Relaxed structures from a DFT study of an N vacancy near the interface of Si3N4 on the polar faces of GaN

They can include metastable forms and reference structures, such as a clean host or a free molecule. Learned potentials proposed many of the starting structures, and made any amorphous part.

A reaction's end (Ga75H22N145Si50, charge +2), relaxed in r2SCAN:
292
Lattice="11.4786 0 0 -0.4415 11.4701 0 -0.2932 -0.2245 23.9293" pbc="T T T"
H 7.194 10.324 0.03
N 10.16 1.227 0.447
N 0.033 6.624 0.552
N 9.184 4.4 0.692
N 1.683 0.434 0.844
N 6.988 1.97 0.793
N 3.838 2.715 0.847
N 0.76 3.56 0.843
N 6.126 4.982 0.762
N 2.163 8.861 0.834
N 10.534 9.635 0.782
N 4.305 11.097 0.8
N 3.053 5.78 0.859
N 8.298 7.355 0.925
N 5.257 8.082 0.891
N 7.408 10.409 1.014
Ga 8.73 2.502 1.251
Ga 10.127 7.84 1.344
Ga 9.224 10.97 1.31
Ga 0.399 1.677 1.365
Ga 5.69 3.176 1.412
Ga 10.948 4.872 1.422
Ga 4.746 6.266 1.409
Ga 1.783 7.034 1.367
Ga 0.835 10.184 1.383
Ga 6.529 0.285 1.46
Ga 3.366 0.905 1.462
Ga 2.581 4.092 1.462
Ga 7.84 5.561 1.456
Ga 3.911 9.339 1.495
Ga 6.991 8.617 1.552
N 0.343 1.754 3.339
N 8.781 2.52 3.267
N 10.955 4.843 3.339
N 10.092 7.856 3.308
N 9.205 10.947 3.292
N 6.522 0.214 3.407
N 3.461 0.962 3.411
N 5.644 3.275 3.37
N 2.56 4.017 3.405
N 7.861 5.559 3.377
N 4.803 6.328 3.382
N 1.683 7.101 3.352
N 3.898 9.374 3.414
N 0.801 10.133 3.363
N 6.987 8.622 3.458
Ga 1.667 0.462 3.976
Ga 10.072 1.251 3.972
Ga 7 2.013 3.958
Ga 3.89 2.753 4.018
Ga 0.792 3.527 3.985
Ga 9.197 4.282 3.976
Ga 6.089 5.044 4.017
Ga 3.015 5.819 3.977
Ga -0.063 6.613 4.003
Ga 8.334 7.345 4.004
Ga 2.11 8.873 4.012
Ga 10.514 9.657 3.961
Ga 7.438 10.436 3.993
Ga 4.332 11.169 4.044
Ga 5.217 8.092 4.051
N 10.063 1.25 5.937
N 6.985 2.012 5.933
N 0.792 3.544 5.944
N 9.195 4.3 5.933
N 3.007 5.827 5.949
N 10.501 9.664 5.932
N 7.423 10.43 5.949
N 1.666 0.48 5.96
N 3.885 2.773 5.972
N 6.093 5.056 5.965
N -0.083 6.602 5.954
N 8.315 7.36 5.95
N 5.207 8.112 5.991
N 2.113 8.894 5.972
N 4.326 11.179 5.99
Ga 6.539 0.233 6.581
Ga 3.438 0.994 6.582
Ga 0.346 1.769 6.574
Ga 8.739 2.521 6.573
Ga 5.653 3.27 6.587
Ga 2.559 4.049 6.59
Ga 10.958 4.814 6.579
Ga 7.86 5.572 6.558
Ga 4.764 6.321 6.602
Ga 1.692 7.099 6.575
Ga 10.074 7.883 6.567
Ga 6.981 8.642 6.567
Ga 3.883 9.393 6.59
Ga 0.785 10.168 6.581
Ga 9.179 10.941 6.566
N 3.439 1.008 8.542
N 0.341 1.788 8.549
N 8.731 2.534 8.535
N 5.644 3.271 8.548
N 10.967 4.83 8.543
N 7.848 5.588 8.504
N 1.692 7.111 8.531
N 10.066 7.902 8.524
N 6.966 8.65 8.523
N 3.879 9.391 8.542
N 9.158 10.954 8.531
N 6.517 0.23 8.552
N 2.556 4.054 8.563
N 4.762 6.321 8.564
N 0.777 10.174 8.592
Ga 1.678 0.53 9.129
Ga 9.182 4.336 9.122
Ga -0.077 6.632 9.134
Ga 8.293 7.369 9.117
Ga 5.208 8.112 9.148
Ga 2.133 8.874 9.145
Ga 10.449 9.683 9.148
Ga 10.054 1.263 9.156
Ga 6.968 2.011 9.175
Ga 3.878 2.788 9.203
Ga 0.807 3.561 9.218
Ga 6.102 5.047 9.163
Ga 2.989 5.831 9.208
Ga 7.396 10.426 9.166
Ga 4.297 11.178 9.154
N 8.302 7.396 11.042
N 1.667 0.525 11.113
N 10.04 1.274 11.111
N 9.186 4.382 11.056
N 6.109 5.019 11.13
N -0.071 6.687 11.07
N 5.196 8.096 11.106
N 7.376 10.423 11.145
N 4.247 11.14 11.103
N 6.975 1.996 11.156
N 3.869 2.787 11.174
N 0.809 3.574 11.234
N 2.967 5.861 11.173
N 2.111 8.903 11.17
N 10.429 9.749 11.199
Ga 0.767 10.201 11.387
Ga 6.444 0.2 11.714
Ga 8.756 2.604 11.675
Ga 10.949 4.913 11.652
Ga 7.848 5.641 11.733
Ga 4.768 6.292 11.721
Ga 10.046 7.908 11.72
Ga 6.967 8.615 11.709
Ga 3.434 0.99 11.807
Ga 0.316 1.769 11.784
Ga 5.645 3.242 11.768
Ga 1.651 7.127 11.842
Ga 3.9 9.35 11.762
Ga 9.066 11.039 11.809
Ga 2.588 4.092 11.925
H 0.306 1.501 13.337
H 3.457 0.986 13.386
N 9.016 2.947 13.53
N 6.108 0.043 13.566
N 10.84 5.243 13.609
N 4.98 6.151 13.624
N 9.979 7.856 13.625
N 6.97 8.299 13.608
N 8.105 5.771 13.657
N 2.96 4.289 13.81
N 1.369 7.345 13.774
N 3.995 8.774 13.828
N 9.049 -0.037 13.894
N 5.598 3.144 13.891
H 0.045 4.59 14.011
H 6.572 3.422 14.072
Si 9.192 4.57 14.093
Si 8.393 7.425 14.165
Si 5.482 7.646 14.229
H 4.264 9.701 14.198
Si -0.234 6.899 14.291
H 0.448 2.693 14.377
Si 4.564 4.676 14.368
H 9.341 10.895 14.389
H 1.719 1.054 14.488
Si 5.72 1.371 14.641
Si 6.986 11.149 14.611
Si 8.902 1.692 14.668
Si 2.417 8.34 14.699
N 0.608 3.33 15.159
N 7.349 1.363 15.291
Si 2.213 3.893 15.284
N 1.728 0.614 15.409
Si 1.121 10.292 15.381
N 10.86 10.488 15.691
N 10.183 1.751 15.844
N 3.404 2.697 15.841
N 9.258 4.258 15.75
N 4.76 0.436 15.941
N 5.721 7.646 15.93
N 8.496 7.85 15.873
N 6.642 10.164 15.939
N -0.363 6.8 16.035
N 4.708 4.831 16.096
Si 10.672 3.392 16.182
Si -0.099 0.666 16.262
Si 3.182 1.132 16.334
N 2.845 7.963 16.331
H 9.089 5.023 16.393
N 1.969 5.236 16.405
Si 7.077 8.577 16.468
Si 9.824 7.57 16.929
Si 4.568 3.341 16.993
Si 4.454 7.886 16.993
Si 5.356 10.839 16.971
H 6.487 2.089 17.117
N 1.426 10.083 17.095
Si 3.458 5.388 17.233
Si 0.517 5.732 17.173
Si -0.262 10.144 17.385
N -0.369 4.171 17.613
N 4.326 9.548 17.582
N 5.719 2.357 17.736
H 6.848 6.019 17.843
Si 2.613 9.127 17.761
N 2.582 1.327 17.906
N -0.133 0.281 17.971
N 10.355 8.883 17.981
N 9.429 6.403 18.103
N 6.893 0.114 18.207
N 3.501 3.975 18.193
N 4.133 6.648 18.162
N 7.117 8.753 18.176
H 2.18 0.541 18.394
N 0.643 6.72 18.613
H 8.726 2.114 18.724
Si 7.954 5.959 18.811
Si 2.697 2.703 18.942
Si 7.404 10.343 18.918
N 9.673 2.176 19.086
Si 10.083 3.858 19.056
Si 5.915 1.258 19.187
N 8.38 4.393 19.348
Si 10.382 0.666 19.43
Si 10.599 6.48 19.396
N 2.168 8.794 19.432
N 9.018 10.649 19.511
Si 10.134 9.264 19.688
Si 6.534 8.101 19.753
Si 4.319 6.236 19.884
N 4.996 -0.115 19.966
N 1.342 2.991 19.979
Si 1.635 7.216 19.998
N 3.884 2.24 20.071
N 10.961 4.938 20.078
N 5.459 4.859 20.18
N 2.6 5.813 20.304
N 7.527 6.829 20.26
N 9.925 7.736 20.341
N 4.929 7.895 20.316
N 6.672 9.729 20.346
N 6.439 2.439 20.394
N 2.167 0.288 20.512
Si 7.141 4.011 20.458
Si 1.153 4.614 20.636
N -0.001 9.866 20.624
Si 1.747 10.031 20.651
Si 3.802 0.702 20.812
Si 4.925 3.326 20.769
Si 4.809 9.705 20.847
N 11.01 0.916 21.132
Si 1.153 1.567 21.07
H -0.361 10.694 21.12
Si 8.718 7.338 21.494
H 0.189 8.199 21.545
N 0.727 7.334 21.587
N 3.163 9.86 21.727
Si 7.289 10.072 21.947
N 8.384 0.265 22.146
N 7.372 4.287 22.188
N 0.788 4.801 22.335
N 8.235 8.721 22.332
N 4.515 3.618 22.409
N 9.565 5.995 22.369
N 5.556 10.136 22.432
H 7.578 0.808 22.481
N 4.098 0.931 22.48
Si 9.813 1.243 22.516
N 1.685 2.276 22.548
N 10.127 3.013 22.521
H 5.492 6.105 22.554
Si -0.149 6.209 22.672
Si 8.976 4.374 22.85
Si 5.787 4.712 22.945
Si 4.075 10.824 22.989
Si 3.435 2.392 23.061
Si 0.385 3.328 23.054
H 1.932 8.634 23.742
H 10.169 9.393 23.691
H 7.949 7.289 23.844
H 4.998 7.912 23.8

A reaction's end (Ga75H22N145Si50, charge +2), relaxed in r2SCAN:
292
Lattice="11.4786 0 0 -0.4415 11.4701 0 -0.2932 -0.2245 23.9293" pbc="T T T"
H 7.196 10.325 0.029
N 10.164 1.224 0.447
N 0.041 6.623 0.546
N 9.194 4.397 0.691
N 1.685 0.431 0.849
N 6.991 1.968 0.797
N 3.845 2.706 0.848
N 0.768 3.557 0.843
N 6.134 4.977 0.764
N 2.165 8.858 0.835
N 10.536 9.633 0.784
N 4.306 11.086 0.79
N 3.059 5.776 0.865
N 8.303 7.353 0.924
N 5.262 8.077 0.894
N 7.41 10.406 1.013
Ga 8.736 2.499 1.249
Ga 10.133 7.838 1.342
Ga 9.226 10.97 1.309
Ga 0.401 1.675 1.365
Ga 5.694 3.174 1.414
Ga 10.957 4.872 1.419
Ga 4.754 6.261 1.411
Ga 1.788 7.03 1.367
Ga 0.837 10.181 1.384
Ga 6.528 0.281 1.456
Ga 3.371 0.897 1.461
Ga 2.587 4.085 1.462
Ga 7.848 5.559 1.455
Ga 3.915 9.334 1.496
Ga 6.995 8.614 1.554
N 0.343 1.755 3.34
N 8.78 2.523 3.27
N 10.956 4.846 3.339
N 10.091 7.857 3.31
N 9.204 10.95 3.293
N 6.52 0.216 3.407
N 3.462 0.963 3.412
N 5.644 3.278 3.373
N 2.561 4.018 3.408
N 7.862 5.562 3.379
N 4.804 6.33 3.386
N 1.684 7.102 3.355
N 3.898 9.376 3.417
N 0.801 10.134 3.364
N 6.988 8.624 3.461
Ga 1.667 0.465 3.975
Ga 10.071 1.254 3.972
Ga 6.998 2.016 3.959
Ga 3.892 2.754 4.022
Ga 0.792 3.528 3.985
Ga 9.197 4.285 3.977
Ga 6.09 5.047 4.02
Ga 3.016 5.821 3.978
Ga -0.063 6.616 4.004
Ga 8.333 7.346 4.008
Ga 2.109 8.875 4.014
Ga 10.513 9.66 3.96
Ga 7.437 10.439 3.994
Ga 4.332 11.171 4.047
Ga 5.217 8.095 4.055
N 10.058 1.257 5.939
N 6.978 2.023 5.939
N 0.787 3.548 5.945
N 9.187 4.309 5.938
N 10.498 9.673 5.933
N 1.663 0.487 5.96
N 3.884 2.78 5.979
N 6.088 5.065 5.971
N 3.003 5.834 5.954
N -0.087 6.608 5.958
N 8.309 7.366 5.959
N 5.204 8.119 5.997
N 2.109 8.902 5.974
N 7.419 10.438 5.953
N 4.322 11.186 5.994
Ga 6.534 0.243 6.585
Ga 3.432 1.001 6.586
Ga 0.342 1.773 6.577
Ga 8.734 2.528 6.575
Ga 5.649 3.283 6.599
Ga 2.553 4.053 6.588
Ga 10.952 4.819 6.578
Ga 7.851 5.579 6.569
Ga 4.761 6.329 6.606
Ga 1.688 7.109 6.575
Ga 10.07 7.893 6.567
Ga 6.977 8.652 6.572
Ga 3.878 9.402 6.593
Ga 0.781 10.178 6.584
Ga 9.177 10.949 6.569
N 3.431 1.022 8.546
N 8.722 2.545 8.536
N 10.954 4.836 8.542
N 7.829 5.599 8.525
N 1.685 7.125 8.535
N 10.061 7.918 8.525
N 6.959 8.665 8.534
N 3.871 9.406 8.548
N 9.155 10.963 8.534
N 6.51 0.248 8.558
N 0.334 1.793 8.551
N 5.635 3.3 8.572
N 2.544 4.061 8.561
N 4.751 6.338 8.575
N 0.773 10.187 8.595
Ga 1.672 0.54 9.149
Ga 9.169 4.342 9.126
Ga -0.089 6.638 9.12
Ga 8.292 7.383 9.116
Ga 10.046 1.274 9.162
Ga 6.961 2.031 9.181
Ga 3.867 2.799 9.211
Ga 0.794 3.563 9.218
Ga 6.081 5.076 9.2
Ga 2.977 5.835 9.194
Ga 5.198 8.131 9.151
Ga 2.124 8.892 9.154
Ga 10.45 9.7 9.16
Ga 7.393 10.446 9.168
Ga 4.288 11.195 9.159
N 8.309 7.411 11.043
N 1.664 0.542 11.131
N 10.024 1.289 11.11
N 9.162 4.393 11.062
N -0.088 6.686 11.054
N 5.188 8.121 11.119
N 7.371 10.447 11.149
N 4.239 11.166 11.104
N 6.958 2.031 11.161
N 3.857 2.806 11.179
N 0.791 3.577 11.229
N 6.063 5.083 11.219
N 2.945 5.859 11.16
N 2.11 8.917 11.183
N 10.43 9.767 11.215
Ga 0.769 10.223 11.437
Ga 10.933 4.912 11.649
Ga 6.436 0.229 11.712
Ga 8.744 2.612 11.692
Ga 7.848 5.665 11.742
Ga 4.699 6.353 11.736
Ga 10.056 7.922 11.716
Ga 6.975 8.636 11.685
Ga 3.426 1.012 11.839
Ga 0.299 1.773 11.819
Ga 5.623 3.268 11.785
Ga 1.627 7.13 11.789
Ga 3.903 9.391 11.78
Ga 9.061 11.063 11.831
Ga 2.56 4.087 11.921
H 3.511 1.026 13.413
H 0.246 1.492 13.351
N 8.99 2.953 13.547
N 6.105 0.08 13.556
N 10.832 5.212 13.6
N 10.053 7.819 13.62
N 7.031 8.272 13.574
N 8.089 5.778 13.673
N 2.916 4.273 13.817
N 4.545 6.379 13.807
N 1.46 7.211 13.753
N 4.069 8.796 13.818
N 9.033 -0.005 13.909
N 5.58 3.221 13.878
H 0.012 4.523 13.998
H 1.451 9.908 13.972
H 6.553 3.481 14.087
Si 9.181 4.569 14.103
Si 8.457 7.421 14.166
Si -0.173 6.84 14.294
Si 5.559 7.775 14.261
H 4.048 9.689 14.321
H 0.46 2.609 14.431
Si 4.492 4.66 14.413
H 9.326 10.943 14.434
Si 2.95 7.497 14.514
Si 5.668 1.376 14.649
Si 6.972 11.198 14.611
Si 8.887 1.712 14.707
N 0.569 3.328 15.152
Si 0.948 10.491 15.236
N 7.309 1.397 15.303
Si 2.179 3.836 15.298
N 1.609 0.686 15.498
N 10.736 10.551 15.646
N 3.417 2.699 15.839
N 9.241 4.272 15.76
N 4.707 0.428 15.918
N 10.151 1.757 15.903
N 5.842 7.625 15.938
N 8.557 7.879 15.857
N 6.634 10.166 15.907
N -0.342 6.742 16.026
N 4.72 4.828 16.112
Si 10.645 3.388 16.189
N 3.029 7.708 16.211
Si -0.045 0.716 16.265
Si 3.079 1.133 16.288
H 9.074 5.033 16.407
N 1.964 5.178 16.42
Si 7.148 8.609 16.47
N 1.357 9.778 16.778
Si 9.859 7.533 16.918
Si 5.318 10.827 16.932
Si 4.564 3.326 17.007
Si 4.565 7.817 17.009
H 6.486 2.076 17.108
Si 3.46 5.391 17.242
Si 0.515 5.679 17.177
Si -0.283 10.093 17.276
N 4.287 9.496 17.474
N -0.375 4.147 17.621
Si 2.591 9.004 17.585
N 5.724 2.344 17.734
H 6.865 5.98 17.84
N 2.61 1.32 17.916
N 10.36 8.853 17.95
N -0.053 0.216 17.977
N 9.44 6.375 18.093
N 6.872 0.085 18.182
N 3.51 3.969 18.204
N 4.197 6.612 18.19
N 7.134 8.754 18.171
H 2.066 0.581 18.338
N 0.652 6.686 18.597
H 8.796 2.062 18.654
Si 7.969 5.929 18.81
Si 2.712 2.686 18.948
Si 7.408 10.344 18.91
N 9.716 2.136 19.082
Si 10.103 3.825 19.07
Si 5.915 1.242 19.174
N 2.157 8.786 19.317
Si 10.433 0.622 19.415
N 8.401 4.364 19.356
Si 10.609 6.459 19.391
N 9.03 10.63 19.489
Si 10.151 9.248 19.648
Si 6.556 8.094 19.753
Si 4.35 6.215 19.905
N 5.004 -0.132 19.954
N 1.359 2.982 19.987
Si 1.65 7.211 19.962
N 3.903 2.227 20.076
N 10.976 4.92 20.082
N 5.483 4.837 20.2
N 7.542 6.814 20.25
N 2.618 5.813 20.295
N 9.935 7.726 20.321
N 4.952 7.888 20.315
N 6.684 9.725 20.339
N 6.455 2.412 20.394
N 2.176 0.281 20.501
Si 7.16 3.98 20.463
Si 1.171 4.606 20.637
N 0.021 9.844 20.58
Si 1.765 10.022 20.572
Si 3.809 0.684 20.802
Si 4.946 3.302 20.778
Si 4.819 9.693 20.833
N 11.027 0.892 21.136
Si 1.164 1.552 21.073
H -0.337 10.647 21.115
Si 8.734 7.33 21.483
H 0.204 8.193 21.517
N 0.741 7.327 21.561
N 3.168 9.84 21.68
Si 7.297 10.06 21.943
N 8.395 0.25 22.145
N 7.387 4.269 22.191
N 0.806 4.796 22.337
N 8.24 8.706 22.325
N 4.532 3.598 22.417
N 9.58 5.987 22.361
N 5.558 10.119 22.425
H 7.589 0.798 22.468
N 4.098 0.911 22.474
Si 9.826 1.23 22.506
N 10.142 3.003 22.517
N 1.695 2.264 22.552
H 5.507 6.093 22.556
Si -0.133 6.206 22.662
Si 8.992 4.367 22.849
Si 5.801 4.699 22.945
Si 4.074 10.803 22.974
Si 3.444 2.375 23.061
Si 0.398 3.321 23.053
H 1.932 8.632 23.743
H 10.173 9.391 23.691
H 7.956 7.291 23.843
H 5.004 7.908 23.803

A reaction's end (Ga75H22N145Si50, charge +2), relaxed in r2SCAN:
292
Lattice="11.4786 0 0 -0.4415 11.4701 0 -0.2932 -0.2245 23.9293" pbc="T T T"
H 7.187 10.329 0.032
N 10.159 1.221 0.444
N 0.029 6.616 0.557
N 9.181 4.395 0.693
N 1.681 0.43 0.844
N 6.985 1.968 0.792
N 3.836 2.711 0.847
N 0.757 3.554 0.845
N 6.12 4.978 0.759
N 2.16 8.858 0.838
N 10.533 9.63 0.785
N 4.305 11.097 0.802
N 3.049 5.778 0.857
N 8.295 7.352 0.925
N 5.253 8.08 0.891
N 7.406 10.407 1.014
Ga 8.727 2.497 1.253
Ga 10.124 7.837 1.349
Ga 9.223 10.966 1.313
Ga 0.396 1.671 1.368
Ga 5.688 3.174 1.415
Ga 10.945 4.866 1.427
Ga 4.742 6.264 1.411
Ga 1.781 7.031 1.371
Ga 0.832 10.181 1.388
Ga 6.527 0.284 1.466
Ga 3.363 0.902 1.466
Ga 2.578 4.09 1.464
Ga 7.836 5.558 1.456
Ga 3.909 9.338 1.498
Ga 6.987 8.615 1.553
N 0.34 1.753 3.341
N 8.778 2.519 3.267
N 10.952 4.842 3.342
N 10.088 7.855 3.311
N 9.202 10.947 3.294
N 6.518 0.214 3.41
N 3.457 0.962 3.413
N 5.64 3.275 3.371
N 2.556 4.017 3.405
N 7.857 5.559 3.377
N 4.799 6.328 3.383
N 1.68 7.101 3.355
N 3.894 9.375 3.416
N 0.798 10.133 3.365
N 6.984 8.622 3.458
Ga 1.663 0.462 3.981
Ga 10.069 1.251 3.975
Ga 6.996 2.014 3.961
Ga 3.886 2.753 4.022
Ga 0.789 3.526 3.989
Ga 9.193 4.282 3.978
Ga 6.085 5.045 4.019
Ga 3.012 5.82 3.982
Ga -0.067 6.613 4.007
Ga 8.33 7.345 4.007
Ga 2.106 8.873 4.017
Ga 10.51 9.657 3.965
Ga 7.435 10.436 3.996
Ga 4.329 11.17 4.048
Ga 5.213 8.093 4.054
N 10.059 1.253 5.939
N 6.981 2.016 5.934
N 0.788 3.546 5.946
N 9.191 4.303 5.934
N 10.497 9.667 5.935
N 1.662 0.483 5.962
N 3.88 2.776 5.974
N 6.088 5.059 5.966
N 3.002 5.83 5.952
N -0.087 6.605 5.957
N 8.311 7.363 5.952
N 5.203 8.115 5.993
N 2.108 8.898 5.975
N 7.419 10.432 5.95
N 4.321 11.182 5.992
Ga 6.534 0.237 6.584
Ga 3.433 0.998 6.587
Ga 0.343 1.771 6.579
Ga 8.735 2.524 6.576
Ga 5.649 3.274 6.589
Ga 2.554 4.052 6.595
Ga 10.954 4.817 6.584
Ga 7.856 5.575 6.561
Ga 4.76 6.325 6.605
Ga 1.687 7.104 6.579
Ga 10.07 7.886 6.572
Ga 6.977 8.645 6.57
Ga 3.879 9.397 6.594
Ga 0.78 10.173 6.587
Ga 9.175 10.944 6.57
N 3.434 1.016 8.544
N 8.726 2.54 8.535
N 5.639 3.277 8.549
N 10.963 4.836 8.546
N 7.845 5.593 8.505
N 1.687 7.119 8.534
N 10.062 7.907 8.528
N 6.961 8.655 8.526
N 3.874 9.398 8.545
N 9.153 10.958 8.533
N 6.512 0.236 8.553
N 0.337 1.794 8.551
N 2.55 4.061 8.565
N 4.757 6.328 8.567
N 0.773 10.183 8.597
Ga 1.675 0.54 9.144
Ga 9.178 4.341 9.125
Ga -0.082 6.638 9.14
Ga 8.289 7.374 9.121
Ga 10.05 1.269 9.159
Ga 6.964 2.017 9.177
Ga 3.873 2.795 9.208
Ga 0.802 3.564 9.226
Ga 6.098 5.053 9.164
Ga 2.983 5.839 9.21
Ga 5.203 8.12 9.152
Ga 2.127 8.883 9.15
Ga 10.445 9.69 9.153
Ga 7.391 10.432 9.168
Ga 4.29 11.187 9.159
N 8.298 7.401 11.047
N 1.665 0.54 11.127
N 10.034 1.281 11.106
N 9.183 4.389 11.059
N 6.105 5.028 11.13
N -0.074 6.695 11.077
N 5.19 8.108 11.111
N 7.369 10.431 11.145
N 4.24 11.152 11.104
N 6.968 2.003 11.156
N 3.864 2.799 11.175
N 0.804 3.58 11.237
N 2.96 5.875 11.173
N 2.104 8.916 11.175
N 10.425 9.756 11.203
Ga 0.762 10.219 11.396
Ga 6.436 0.207 11.716
Ga 8.751 2.607 11.674
Ga 10.947 4.918 11.656
Ga 7.843 5.644 11.736
Ga 4.763 6.301 11.718
Ga 10.042 7.916 11.723
Ga 6.963 8.624 11.709
Ga 3.431 1.006 11.833
Ga 0.306 1.776 11.816
Ga 5.639 3.251 11.768
Ga 1.647 7.142 11.848
Ga 3.893 9.364 11.76
Ga 9.06 11.049 11.806
Ga 2.583 4.102 11.922
H 3.511 1.016 13.406
H 0.254 1.501 13.351
N 9.003 2.948 13.528
N 6.098 0.044 13.568
N 10.84 5.246 13.614
N 4.984 6.163 13.618
N 9.969 7.856 13.629
N 6.967 8.307 13.609
N 8.101 5.769 13.664
N 2.96 4.327 13.801
N 1.357 7.387 13.785
N 3.988 8.788 13.846
N 9.037 -0.041 13.894
N 5.601 3.159 13.887
H 0.041 4.585 14.014
H 6.578 3.431 14.064
Si 9.19 4.566 14.094
Si 8.385 7.424 14.163
Si 5.477 7.657 14.221
H 4.267 9.718 14.201
Si -0.24 6.905 14.294
H 0.515 2.638 14.402
Si 4.568 4.691 14.366
H 9.329 10.884 14.376
Si 5.7 1.378 14.635
Si 6.974 11.157 14.613
Si 8.903 1.69 14.668
Si 2.407 8.373 14.715
N 0.624 3.327 15.152
N 7.341 1.367 15.287
Si 2.218 3.907 15.267
Si 1.174 10.385 15.367
N 1.688 0.63 15.464
N 9.265 4.237 15.749
N -0.575 10.438 15.667
N 10.208 1.727 15.819
N 3.445 2.749 15.812
N 4.722 0.455 15.944
N 5.716 7.647 15.923
N 8.485 7.849 15.874
N 6.617 10.168 15.94
N -0.368 6.792 16.039
Si 0 0.674 16.148
N 4.724 4.868 16.099
Si 10.686 3.37 16.167
Si 3.118 1.196 16.256
H 9.095 4.993 16.401
N 1.97 5.239 16.407
N 2.813 7.964 16.354
Si 7.067 8.584 16.466
Si 9.81 7.547 16.922
Si 4.593 3.368 16.983
Si 4.457 7.881 16.983
Si 5.326 10.851 16.968
H 6.484 2.076 17.11
Si 3.457 5.393 17.231
Si 0.516 5.721 17.174
N 1.454 10.11 17.235
Si -0.347 10.145 17.353
N -0.366 4.158 17.605
N 4.313 9.537 17.589
N 5.726 2.364 17.731
H 1.733 10.994 17.694
H 6.845 6.011 17.846
Si 2.64 9.027 17.826
N -0.109 0.283 17.934
N 2.532 1.364 17.883
N 10.344 8.863 17.973
H 1.599 0.989 18.073
N 9.428 6.387 18.105
N 6.871 0.113 18.207
N 3.529 3.988 18.198
N 4.11 6.666 18.169
N 7.11 8.751 18.174
N 0.646 6.715 18.619
H 8.739 2.101 18.669
Si 7.952 5.949 18.815
Si 2.729 2.71 18.94
Si 7.391 10.345 18.912
Si 10.084 3.85 19.043
N 9.673 2.167 19.065
Si 5.892 1.264 19.189
Si 10.386 0.661 19.407
N 8.384 4.384 19.35
Si 10.6 6.465 19.396
N 2.181 8.757 19.483
N 9.021 10.645 19.483
Si 10.134 9.254 19.689
Si 6.538 8.098 19.754
Si 4.322 6.228 19.892
N 4.994 -0.142 19.971
N 3.939 2.206 20.026
N 1.379 2.982 19.985
Si 1.629 7.19 20.03
N 10.969 4.919 20.073
N 5.464 4.852 20.181
N 2.603 5.796 20.318
N 7.53 6.825 20.26
N 9.93 7.724 20.339
N 4.936 7.887 20.323
N 6.68 9.724 20.347
N 6.452 2.43 20.401
N 2.168 0.275 20.519
Si 7.151 3.999 20.463
Si 1.16 4.598 20.642
N -0.004 9.857 20.625
Si 1.747 10.021 20.677
Si 3.802 0.683 20.805
Si 4.938 3.314 20.768
Si 4.812 9.695 20.855
N 11.011 0.916 21.113
Si 1.158 1.555 21.069
H -0.363 10.696 21.105
Si 8.721 7.33 21.495
N 0.721 7.321 21.604
H 0.184 8.185 21.556
N 3.164 9.849 21.747
Si 7.293 10.066 21.949
N 8.388 0.258 22.138
N 7.369 4.283 22.191
N 0.785 4.789 22.338
N 8.243 8.716 22.33
N 4.505 3.61 22.401
N 9.565 5.984 22.368
N 5.56 10.131 22.437
H 7.579 0.806 22.458
N 4.099 0.928 22.473
Si 9.812 1.237 22.511
N 10.124 3.004 22.52
H 5.482 6.099 22.549
N 1.681 2.264 22.55
Si -0.153 6.195 22.683
Si 8.973 4.367 22.854
Si 5.78 4.707 22.943
Si 4.078 10.823 22.994
Si 3.431 2.383 23.063
Si 0.381 3.316 23.057
H 1.931 8.632 23.746
H 10.169 9.388 23.693
H 7.947 7.287 23.844
H 4.993 7.911 23.801
